Relaxed surfaces of CuAlAs4 (P41)

Miller indices refer to the conventional cell with roughly a = 5.3 Å, c = 19.1 Å. A slab's termination, or an adsorbate's site, needn't be the most stable one. Unless it was free, the lattice is the bulk crystal's, which may come from another functional.

A (001) slab (4 Al, 16 As and 4 Cu atoms), relaxed in r2SCAN with the first 12 atoms held:
24
Lattice="5.3299 0 0 0 5.3299 0 0 0 31.3305" pbc="T T F"
As 4.416 0.908 11.94
Cu 0.768 4.571 11.852
As 2.496 0.055 13.221
As 5.275 2.801 13.184
Al 3.4 3.538 14.64
As 1.617 1.77 14.696
Cu 0.759 0.768 16.634
As 4.422 4.416 16.722
As 5.275 2.496 18.003
As 2.529 5.275 17.966
Al 1.792 3.4 19.422
As 3.56 1.617 19.478
As 1.127 1.14 6.928
Cu 4.844 4.886 7.492
As 2.746 0.089 8.389
As 0.086 2.8 8.438
Al 3.541 1.934 9.835
As 1.771 3.706 9.921
Cu 4.573 0.77 21.413
As 0.91 4.434 21.508
As 0.041 2.545 22.771
As 2.874 5.216 22.785
Al 2.171 1.979 23.763
As 3.816 3.645 24.425

A (210) slab (20 Al, 80 As and 20 Cu atoms), relaxed in r2SCAN:
120
Lattice="11.9181 0 0 0 19.1287 0 0 0 25.8048" pbc="T T F"
As 11.503 7.24 6.881
As 3.678 10.391 6.859
As 8.623 12.958 7.047
As 1.551 11.121 7.592
As 9.427 6.058 7.655
As 4.664 17.014 7.721
As 5.074 12.133 7.902
As 6.646 8.551 8.038
Al 11.859 9.358 7.991
As 4.445 7.433 8.147
As 4.204 1.832 8.515
Al 9.593 14.536 8.53
As 0.067 15.025 8.548
Cu 6.612 17.951 8.452
As 3.205 18.826 8.461
As 0.842 3.458 8.609
Cu 10.239 4.027 8.568
Cu 2.778 9.115 8.632
Al 0.018 5.785 8.783
Cu 1.396 13.12 8.925
As 8.398 16.662 9.073
As 6.413 0.994 9.238
As 8.459 12.023 9.221
As 8.302 2.618 9.293
As 8.244 7.33 9.423
Al 6.385 10.597 9.36
As 3.707 13.342 9.509
Cu 3.116 3.808 9.609
As 10.38 10.462 9.651
Al 4.877 15.594 9.732
Al 10.069 1.085 9.979
As 4.473 5.83 10.054
As 0.257 16.702 10.279
Cu 1.99 18.312 10.409
As 0.073 12.025 10.532
As 9.997 17.856 10.458
As 11.786 2.641 10.714
As 1.894 8.497 10.697
As 11.713 7.221 10.766
Cu 9.756 8.533 10.813
As 7.204 15.331 10.789
Al 6.874 5.887 10.929
Cu 8.556 13.423 11.132
As 8.216 3.843 11.434
As 3.578 16.893 11.416
Al 5.544 1.103 11.57
As 3.446 2.521 11.586
As 1.48 1.065 11.688
As 3.789 12.12 11.675
As 5.644 10.551 11.796
Al 1.74 10.705 11.793
As 3.574 7.224 11.891
As 10.725 13.386 12.1
Cu 10.45 3.922 12.213
Al 0.19 15.41 12.389
As 11.723 5.808 12.727
As 7.312 16.802 12.723
Cu 9.226 18.203 12.69
As 7.35 12.074 12.754
As 5.212 18.084 12.759
As 9.09 8.519 13.045
As 6.952 2.51 13.051
As 6.989 7.237 13.081
Cu 5.076 8.639 13.115
As 2.579 15.372 13.078
Al 2.193 5.846 13.416
Cu 3.852 13.486 13.592
As 3.576 3.821 13.705
As 10.727 16.789 13.914
As 8.657 0.986 14.009
Al 0.644 1.141 14.012
As 10.512 2.555 14.13
As 0.904 10.629 14.117
Al 8.758 10.668 14.235
As 10.856 12.085 14.219
As 10.724 7.328 14.389
As 6.086 13.408 14.371
Cu 5.746 3.859 14.672
Al 7.428 15.451 14.876
As 7.097 5.767 15.015
As 2.589 16.785 15.039
Cu 4.546 18.097 14.991
As 2.515 12.205 15.09
As 0.49 18.061 15.108
As 2.311 2.461 15.273
As 4.305 8.292 15.346
Cu 0.394 8.748 15.396
As 2.126 7.137 15.526
Al 4.233 10.65 15.826
As 9.829 15.394 15.75
Al 9.424 6.029 16.073
As 3.922 0.897 16.154
Cu 11.186 13.373 16.195
As 10.594 3.777 16.296
Al 7.916 1.033 16.445
As 6.058 16.894 16.382
As 6 12.182 16.511
As 5.843 2.458 16.584
As 7.889 10.558 16.567
As 5.904 7.098 16.731
Cu 0.988 3.556 16.88
Al 2.366 15.35 17.021
As 1.542 13.022 17.196
Cu 4.062 13.591 17.237
Cu 11.524 18.68 17.172
Al 4.709 4.972 17.275
As 2.317 5.461 17.256
As 11.097 9.262 17.343
As 10.098 11.396 17.29
Cu 7.69 8.387 17.353
As 9.857 16.997 17.658
As 7.656 18.116 17.767
Al 2.442 18.922 17.814
As 9.228 2.569 17.903
As 9.638 7.45 18.084
As 0.833 1.556 18.213
As 4.875 15.623 18.15
As 5.679 3.393 18.758
As 10.623 0.827 18.946
As 2.799 16.804 18.923

A (112) slab (12 Al, 48 As and 12 Cu atoms), relaxed in r2SCAN with the first 24 atoms held:
72
Lattice="7.5377 0 0 0 20.5602 0 0 0 23.3278" pbc="T T F"
Al 3.866 13.68 10.576
As 5.518 1.792 10.684
As 5.812 12.116 10.677
As 1.726 1.776 10.827
As 7.43 3.366 10.817
As 2.02 12.03 10.792
As 2.395 18.638 11.192
Al 4.906 18.582 11.181
Cu 0.006 15.556 11.255
Al 6.401 8.23 11.362
As 1.374 8.279 11.393
As 3.773 5.281 11.481
As 0.108 13.271 11.768
Al 3.672 2.852 11.968
Cu 2.689 10.119 12.009
As 5.058 10.204 12.031
Cu 1.08 20.404 11.997
As 6.249 20.481 12.039
As 5.711 16.55 12.365
As 1.804 16.593 12.358
As 1.827 6.171 12.617
As 3.765 15.124 12.589
As 5.734 6.197 12.652
Cu 7.531 4.687 12.751
As 1.519 3.235 7.046
As 3.334 4.928 6.953
As 2.059 13.461 7.08
As 5.667 13.453 7.092
As 6.067 20.158 7.518
Al 0.03 14.693 7.746
As 0.076 6.827 7.845
As 5.013 3.767 8.077
As 5.179 9.724 8.16
Cu 3.724 16.851 8.234
As 3.854 14.571 8.277
As 2.42 1.463 8.442
Al 0.74 20.266 8.378
Cu 4.82 1.409 8.47
Al 7.404 4.441 8.481
As 1.316 11.585 8.497
Cu 6.439 11.665 8.456
As 1.864 18.097 8.822
As 5.525 18.156 8.811
Al 2.923 9.768 8.979
As 5.661 7.545 9.087
As 7.477 16.683 9.145
Cu 3.821 5.788 9.163
As 2.035 7.459 9.167
Al 0.196 12.29 14.095
As 1.8 0.305 14.226
As 2.103 10.701 14.207
As 3.661 1.956 14.282
As 5.783 10.72 14.309
As 5.46 0.312 14.379
Cu 3.819 14.031 14.718
As 6.169 17.17 14.715
Al 1.19 17.262 14.695
Al 7.442 1.699 14.905
As 4.99 6.932 14.854
As 7.469 4.101 15.041
Al 2.405 6.871 14.95
Cu 6.677 8.569 15.016
Cu 4.497 18.771 15.066
As 1.733 14.894 15.332
As 3.928 11.738 15.471
Cu 3.496 3.837 15.64
As 1.32 8.958 15.704
As 2.327 19.11 15.86
As 5.488 15.187 15.981
As 7.408 13.747 16.119
As 5.488 4.98 16.238
As 1.698 5.044 16.488

A (112) slab (12 Al, 48 As and 12 Cu atoms), relaxed in r2SCAN with the first 24 atoms held:
72
Lattice="7.5377 0 0 0 20.5602 0 0 0 23.3278" pbc="T T F"
Al 3.866 13.68 10.576
As 5.518 1.792 10.684
As 5.812 12.116 10.677
As 1.726 1.776 10.827
As 7.43 3.366 10.817
As 2.02 12.03 10.792
As 2.395 18.638 11.192
Al 4.906 18.582 11.181
Cu 0.006 15.556 11.255
Al 6.401 8.23 11.362
As 1.374 8.279 11.393
As 3.773 5.281 11.481
As 0.108 13.271 11.768
Al 3.672 2.852 11.968
Cu 2.689 10.119 12.009
As 5.058 10.204 12.031
Cu 1.08 20.404 11.997
As 6.249 20.481 12.039
As 5.711 16.55 12.365
As 1.804 16.593 12.358
As 1.827 6.171 12.617
As 3.765 15.124 12.589
As 5.734 6.197 12.652
Cu 7.531 4.687 12.751
As 1.519 3.234 7.049
As 3.331 4.928 6.956
As 5.645 13.446 7.072
As 2.044 13.459 7.085
As 6.065 20.157 7.517
Al 0.006 14.68 7.748
As 0.066 6.821 7.851
As 5.007 3.77 8.089
As 5.175 9.707 8.06
Cu 3.723 16.85 8.231
As 3.848 14.569 8.273
As 2.418 1.46 8.444
Al 0.739 20.261 8.374
Cu 4.817 1.405 8.472
Al 7.398 4.437 8.481
As 1.3 11.583 8.502
Cu 6.425 11.657 8.453
As 1.862 18.093 8.822
As 5.523 18.155 8.812
Al 2.926 9.753 8.853
As 5.656 7.563 9.087
As 7.471 16.679 9.146
Cu 3.825 5.804 9.164
As 2.03 7.459 9.164
Al 0.189 12.252 14.079
As 1.802 0.312 14.224
As 2.105 10.682 14.215
As 3.667 1.951 14.278
As 5.776 10.704 14.31
As 5.465 0.304 14.377
Cu 3.814 13.974 14.663
As 6.179 17.159 14.712
Al 1.198 17.264 14.697
Al 7.442 1.697 14.91
As 5.003 6.909 14.87
As 7.46 4.098 15.042
Al 2.411 6.856 14.956
Cu 6.658 8.578 15.03
Cu 4.507 18.763 15.064
As 1.825 14.965 15.446
As 3.925 11.727 15.493
Cu 3.474 3.807 15.659
As 1.316 8.931 15.705
As 2.336 19.118 15.846
As 5.524 15.115 15.897
As 7.478 13.762 16.062
As 5.475 4.954 16.242
As 1.69 5.04 16.494

A (110) slab (12 Al, 48 As and 12 Cu atoms), relaxed in r2SCAN with the first 24 atoms held:
72
Lattice="7.5377 0 0 0 19.1287 0 0 0 24.4743" pbc="T T F"
As 2.395 3.832 10.839
Al 4.906 3.776 10.85
Cu 1.08 5.77 10.941
As 1.289 15.422 10.943
As 6.249 5.857 10.951
Al 2.632 13.34 11.044
Cu 6.457 15.334 10.953
As 5.142 13.396 11.055
Cu 0.006 0.988 12.027
Al 3.866 18.122 12.084
As 0.004 10.64 12.236
As 3.661 8.614 12.32
As 5.711 2.319 12.696
As 1.804 2.357 12.673
As 1.749 7.101 12.774
As 5.812 16.703 12.75
As 5.495 7.139 12.912
As 2.02 16.666 12.889
As 1.965 11.921 12.99
As 5.596 11.884 12.967
As 0.108 18.178 13.342
As 3.765 1.075 13.427
Al 7.44 8.558 13.579
Cu 3.763 10.552 13.636
As 5.095 15.582 6.922
As 2.53 6.306 7.008
As 6.442 4.273 7.315
As 1.192 13.413 7.351
Cu 2.948 14.914 7.574
Cu 4.646 5.656 7.67
Al 6.419 13.835 7.951
Al 1.159 4.699 8.133
As 7.402 8.671 8.347
As 3.699 10.718 8.302
Cu 3.845 1.133 8.685
As 1.967 2.45 8.824
As 5.655 2.552 8.812
As 2.067 16.654 8.92
Al 0.071 18.101 8.877
As 1.685 7.274 9.142
As 5.578 7.317 9.121
As 5.689 16.628 9.062
As 1.774 11.91 9.176
As 5.657 11.861 9.234
As 3.848 18.177 9.621
As 0.031 1.265 9.671
Al 3.609 8.742 9.809
Cu 7.49 10.495 9.873
Al 1.036 3.756 14.635
As 6.055 3.791 14.669
As 2.443 5.821 14.736
Cu 4.844 5.843 14.783
Cu 2.799 15.398 14.751
As 5.189 15.386 14.753
Al 6.429 13.226 14.924
As 1.416 13.432 14.857
Cu 3.724 0.598 15.749
Al 0.189 18.056 15.884
As 7.481 8.518 16.034
As 3.795 10.816 15.968
As 2.547 17.318 16.104
As 1.816 2.081 16.245
As 5.394 2.245 16.488
Al 3.811 8.452 16.468
Cu 7.362 10.781 16.592
As 5.703 7.016 16.735
As 1.78 7.093 16.734
As 1.834 12.017 16.81
As 6.015 16.485 16.758
As 7.415 1.107 17.024
As 5.558 12.194 17.002
As 4.267 18.121 17.443

A (110) slab (12 Al, 48 As and 12 Cu atoms), relaxed in r2SCAN with the first 24 atoms held:
72
Lattice="7.5377 0 0 0 19.1287 0 0 0 24.4743" pbc="T T F"
As 2.395 3.832 10.839
Al 4.906 3.776 10.85
Cu 1.08 5.77 10.941
As 1.289 15.422 10.943
As 6.249 5.857 10.951
Al 2.632 13.34 11.044
Cu 6.457 15.334 10.953
As 5.142 13.396 11.055
Cu 0.006 0.988 12.027
Al 3.866 18.122 12.084
As 0.004 10.64 12.236
As 3.661 8.614 12.32
As 5.711 2.319 12.696
As 1.804 2.357 12.673
As 1.749 7.101 12.774
As 5.812 16.703 12.75
As 5.495 7.139 12.912
As 2.02 16.666 12.889
As 1.965 11.921 12.99
As 5.596 11.884 12.967
As 0.108 18.178 13.342
As 3.765 1.075 13.427
Al 7.44 8.558 13.579
Cu 3.763 10.552 13.636
As 5.103 15.589 6.919
As 2.528 6.308 7.006
As 6.435 4.263 7.302
As 1.199 13.418 7.358
Cu 2.957 14.917 7.567
Cu 4.643 5.649 7.667
Al 6.426 13.841 7.95
Al 1.153 4.695 8.117
As 7.396 8.665 8.347
As 3.7 10.717 8.306
Cu 3.843 1.13 8.685
As 1.966 2.452 8.82
As 5.651 2.552 8.811
As 2.065 16.653 8.914
Al 0.07 18.104 8.875
As 1.683 7.271 9.142
As 5.572 7.311 9.119
As 5.689 16.625 9.065
As 1.773 11.914 9.18
As 5.658 11.865 9.23
As 3.846 18.174 9.62
As 0.031 1.267 9.669
Al 3.609 8.738 9.81
Cu 7.49 10.494 9.871
Al 1.042 3.757 14.64
As 6.058 3.795 14.668
As 2.452 5.825 14.736
Cu 4.859 5.86 14.799
Cu 2.796 15.394 14.755
As 5.187 15.391 14.754
Al 6.413 13.227 14.929
As 1.405 13.42 14.863
Cu 3.729 0.599 15.748
Al 0.192 18.062 15.886
As 7.506 8.519 16.032
As 3.786 10.812 15.968
As 2.551 17.331 16.099
As 1.831 2.102 16.265
As 5.399 2.246 16.484
Al 3.826 8.448 16.478
Cu 7.287 10.756 16.631
As 1.794 7.09 16.741
As 5.72 7.022 16.755
As 1.791 11.969 16.788
As 6.017 16.489 16.759
As 7.423 1.114 17.022
As 5.527 12.225 17.01
As 4.273 18.126 17.445

A (104) slab (12 Al, 48 As and 12 Cu atoms), relaxed in r2SCAN with the first 24 atoms held:
72
Lattice="5.3299 0 0 0 28.6433 0 0 0 23.1943" pbc="T T F"
As 0.055 17.231 10.636
As 5.275 24.343 10.629
As 0.055 9.818 10.812
As 5.275 2.658 10.861
Cu 0.759 0.458 10.996
Cu 4.562 7.612 11.002
As 0.908 14.947 10.964
As 4.416 22.103 10.968
As 1.77 18.87 11.147
As 3.713 11.596 11.249
Al 3.4 25.864 11.222
Al 1.792 4.279 11.314
Cu 4.571 13.636 12.022
Cu 0.768 20.803 12.016
As 0.914 6.429 12.181
As 4.422 27.907 12.185
Al 3.538 17.506 12.296
Al 1.93 10.243 12.387
As 1.617 24.585 12.444
As 2.529 0.734 12.537
As 3.56 2.989 12.546
As 2.801 15.138 12.464
As 2.496 22.324 12.492
As 2.834 7.92 12.565
As 4.791 6.935 7.026
As 0.141 28.298 6.962
As 0.04 13.95 7.159
As 0.034 21.233 7.157
As 4.442 26.137 7.278
As 0.807 18.953 7.41
Cu 0.497 4.982 7.768
Cu 4.771 11.825 7.803
As 1.592 22.819 7.848
As 3.819 15.509 7.955
Al 3.835 0.88 8.276
Al 1.129 7.79 8.547
Cu 4.525 17.607 8.505
Cu 0.731 24.861 8.452
As 4.411 3.263 8.613
As 0.969 10.288 8.614
Al 1.876 14.226 8.768
Al 3.429 21.479 8.764
As 2.712 19.111 8.873
As 2.604 26.267 8.921
As 1.71 28.503 8.94
As 2.453 4.63 8.978
As 2.793 11.876 9.016
As 3.418 6.88 9.075
As 0.117 13.211 14.154
As 5.269 20.417 14.205
As 5.328 5.879 14.366
As 0.927 10.926 14.549
As 4.386 18.174 14.52
Cu 0.654 25.185 14.504
As 5.271 27.43 14.455
Cu 4.502 3.672 14.625
As 1.786 14.904 14.729
As 3.725 7.725 14.85
Al 3.319 21.846 14.808
Al 1.844 0.324 14.892
Cu 1.018 17.062 15.2
Cu 4.208 10.013 15.262
As 1.083 2.593 15.393
Al 3.355 13.08 15.419
As 4.191 24.051 15.432
Al 2.224 5.821 15.453
As 2.493 25.459 16.045
As 1.579 20.594 16.056
As 3.562 27.676 16.15
As 2.624 18.415 16.239
As 2.874 3.737 16.446
As 2.496 11.1 16.434

A (113) slab (16 Al, 64 As and 16 Cu atoms), relaxed in r2SCAN with the first 36 atoms held:
96
Lattice="7.5377 0 0 3.7688 22.2204 0 0 0 26.8588" pbc="T T F"
As 7.533 18.049 11.159
As 5.572 19.535 11.162
As 9.48 19.491 11.163
Cu 1.08 1.135 11.408
As 6.249 1.205 11.461
As 3.773 6.586 11.756
Al 3.672 4.11 11.853
As 5.812 13.462 12.04
Al 6.401 9.517 12.104
As 8.911 9.56 12.142
As 9.557 13.359 12.14
Al 3.866 15.022 12.188
Cu 7.531 5.798 12.916
As 1.827 7.285 13.018
Cu 2.689 11.28 13.041
As 5.734 7.305 13.057
As 5.058 11.36 13.076
Cu 7.544 16.768 13.154
As 7.646 14.43 13.3
Al 4.906 19.767 13.559
As 9.933 19.821 13.578
As 1.749 1.348 13.663
As 5.495 1.31 13.801
As 3.661 2.881 14.043
As 3.765 16.131 14.404
As 5.711 17.574 14.407
As 9.341 17.618 14.407
Cu 8.618 21.438 14.652
As 6.249 21.507 14.706
As 7.542 4.668 15
Al 7.44 2.192 15.097
Al 2.632 7.599 15.349
As 2.043 11.544 15.285
As 5.142 7.642 15.386
As 5.789 11.441 15.384
Al 7.635 13.105 15.432
As 1.428 5.329 7.024
As 3.248 7.006 7.245
As 5.98 1.625 7.763
As 9.161 21.532 7.799
As 5.595 21.559 7.96
As 2.252 3.315 8.077
As 3.628 20.174 8.117
As 4.911 5.732 8.271
Cu 4.577 3.389 8.39
As 7.547 8.738 8.422
Al 0.733 1.435 8.572
Al 7.331 6.295 8.631
As 5.547 15.351 8.55
As 9.61 15.324 8.668
As 5.148 11.56 8.931
Al 7.509 16.33 9.423
Cu 3.782 7.547 9.571
Al 2.904 11.469 9.67
As 1.997 9.142 9.796
As 5.608 9.306 9.766
As 8.792 13.297 9.816
Cu 6.369 13.44 9.751
Cu 3.766 18.668 9.916
As 3.843 16.302 10.034
Al 8.69 21.675 10.248
As 6.201 21.732 10.362
As 1.721 3.315 10.525
As 5.588 3.32 10.499
As 7.457 4.9 10.792
Cu 3.744 3.906 16.147
As 1.941 5.411 16.316
As 5.598 5.365 16.28
Cu 6.429 9.36 16.322
As 8.813 9.423 16.307
As 3.885 12.579 16.541
Cu 3.778 15.012 16.563
As 6.241 17.852 16.826
Al 8.827 17.839 16.875
As 9.377 21.546 16.91
As 5.469 21.539 17.067
As 7.446 0.952 17.227
Cu 4.569 19.361 17.438
As 7.581 14.438 17.47
Al 3.693 0.585 17.781
As 5.598 15.815 17.94
As 9.539 15.77 18.023
Al 4.002 10.757 18.225
As 9.921 19.584 18.21
As 3.711 2.925 18.298
As 1.256 5.725 18.636
As 1.984 9.427 18.641
As 5.959 9.413 18.647
Cu 7.652 12.425 18.561
Al 6.192 5.648 18.71
Cu 7.274 2.544 18.9
Cu 2.993 7.274 19.057
As 1.734 3.558 19.643
As 5.463 3.581 19.901
As 5.141 7.491 19.906
As 7.711 10.564 19.883

A (113) slab (16 Al, 64 As and 16 Cu atoms), relaxed in r2SCAN with the first 36 atoms held:
96
Lattice="7.5377 0 0 3.7688 22.2204 0 0 0 26.8588" pbc="T T F"
As 7.533 18.049 11.159
As 5.572 19.535 11.162
As 9.48 19.491 11.163
Cu 1.08 1.135 11.408
As 6.249 1.205 11.461
As 3.773 6.586 11.756
Al 3.672 4.11 11.853
As 5.812 13.462 12.04
Al 6.401 9.517 12.104
As 8.911 9.56 12.142
As 9.557 13.359 12.14
Al 3.866 15.022 12.188
Cu 7.531 5.798 12.916
As 1.827 7.285 13.018
Cu 2.689 11.28 13.041
As 5.734 7.305 13.057
As 5.058 11.36 13.076
Cu 7.544 16.768 13.154
As 7.646 14.43 13.3
Al 4.906 19.767 13.559
As 9.933 19.821 13.578
As 1.749 1.348 13.663
As 5.495 1.31 13.801
As 3.661 2.881 14.043
As 3.765 16.131 14.404
As 5.711 17.574 14.407
As 9.341 17.618 14.407
Cu 8.618 21.438 14.652
As 6.249 21.507 14.706
As 7.542 4.668 15
Al 7.44 2.192 15.097
Al 2.632 7.599 15.349
As 2.043 11.544 15.285
As 5.142 7.642 15.386
As 5.789 11.441 15.384
Al 7.635 13.105 15.432
As 1.434 5.332 7.026
As 3.254 7.01 7.246
As 5.987 1.625 7.742
As 9.159 21.535 7.8
As 5.598 21.555 7.957
As 2.263 3.321 8.078
As 3.627 20.176 8.111
As 4.919 5.733 8.265
Cu 4.589 3.388 8.386
As 7.555 8.738 8.424
Al 0.739 1.44 8.54
As 5.543 15.344 8.544
Al 7.338 6.295 8.635
As 9.607 15.323 8.67
As 5.155 11.559 8.902
Al 7.505 16.324 9.426
Cu 3.79 7.55 9.571
Al 2.911 11.471 9.646
As 2.005 9.145 9.797
As 5.615 9.313 9.764
As 8.793 13.293 9.815
Cu 6.371 13.435 9.751
Cu 3.766 18.667 9.913
As 3.844 16.301 10.031
Al 8.69 21.675 10.248
As 6.2 21.731 10.36
As 1.722 3.308 10.525
As 5.587 3.32 10.499
As 7.459 4.895 10.792
Cu 3.739 3.9 16.152
As 1.941 5.411 16.318
As 5.594 5.363 16.276
Cu 6.438 9.359 16.304
As 8.819 9.424 16.315
As 3.887 12.576 16.534
Cu 3.776 14.969 16.502
As 6.229 17.864 16.827
Al 8.808 17.88 16.872
As 9.375 21.553 16.912
As 5.471 21.537 17.07
As 7.451 0.953 17.226
Cu 4.548 19.365 17.44
As 7.557 14.482 17.471
Al 3.694 0.586 17.786
As 5.562 15.8 17.867
As 9.535 15.751 17.891
Al 3.974 10.768 18.228
As 9.908 19.598 18.233
As 3.697 2.923 18.307
Cu 7.61 12.422 18.471
As 1.252 5.71 18.639
As 5.929 9.412 18.622
Al 6.195 5.631 18.705
As 1.957 9.449 18.659
Cu 7.235 2.529 18.901
Cu 2.946 7.296 19.069
As 1.708 3.54 19.63
As 5.446 3.588 19.916
As 5.119 7.481 19.87
As 7.661 10.603 19.854

A (111) slab (12 Al, 48 As and 12 Cu atoms), relaxed in r2SCAN with the first 28 atoms held:
72
Lattice="7.5377 0 0 3.7688 19.4964 0 0 0 25.1975" pbc="T T F"
Cu 6.457 13.587 10.725
As 8.826 13.675 10.732
As 3.661 6.729 10.768
As 1.749 5.157 10.92
As 5.495 5.167 11.063
As 7.542 8.733 11.076
Al 7.44 6.431 11.992
As 5.596 9.812 12.034
Al 1.137 1.538 12.087
As 6.164 1.595 12.087
As 1.965 9.844 12.064
Cu 3.763 8.376 12.433
Al 3.866 16.103 12.374
Cu 4.849 3.477 12.562
As 2.48 3.56 12.589
Cu 7.544 18.071 12.704
As 5.812 14.583 12.754
As 9.557 14.519 12.882
As 7.646 15.915 13.619
As 5.711 19.248 13.617
As 9.341 19.289 13.602
Al 6.401 10.884 14.127
As 8.911 10.937 14.148
As 3.765 17.886 14.094
Cu 2.689 12.858 14.423
As 5.058 12.946 14.43
As 7.43 6 14.466
As 5.518 4.429 14.618
As 7.055 7.507 6.724
As 5.283 5.798 7.068
As 3.869 9.502 7.523
As 8.772 6.438 7.885
As 2.273 2.344 8.151
Al 3.57 7.155 8.259
As 5.89 10.475 8.311
As 9.472 10.297 8.506
Cu 7.576 8.735 8.707
Cu 1.06 4.293 8.825
As 6.18 4.36 8.808
Al 4.471 2.626 9.013
As 5.612 15.134 9.028
As 9.524 15.265 8.998
Al 7.477 16.544 9.433
Cu 3.727 18.77 9.511
As 5.622 0.595 9.857
As 1.751 0.669 9.851
As 3.83 16.528 9.949
Al 2.7 11.621 10.424
As 5.225 11.618 10.402
As 7.457 18.766 10.428
As 1.655 4.357 14.83
As 3.724 8.205 14.81
Al 3.612 5.815 15.144
As 2.382 0.836 15.794
Al 4.948 0.945 15.753
Cu 7.47 7.874 15.772
Cu 0.653 2.421 15.871
As 1.8 9.21 15.871
As 5.656 9.286 15.887
Al 7.739 15.478 16.076
Cu 3.837 17.297 16.399
As 5.763 13.968 16.514
As 9.675 13.964 16.51
As 6.034 2.992 16.563
As 9.312 18.281 16.871
Al 2.634 11.235 17.044
As 5.508 18.658 17.44
As 3.975 15.188 17.528
Cu 6.708 12.088 17.642
As 4.904 10.664 17.717
As 7.436 17.261 17.795
As 8.813 12.628 18.434
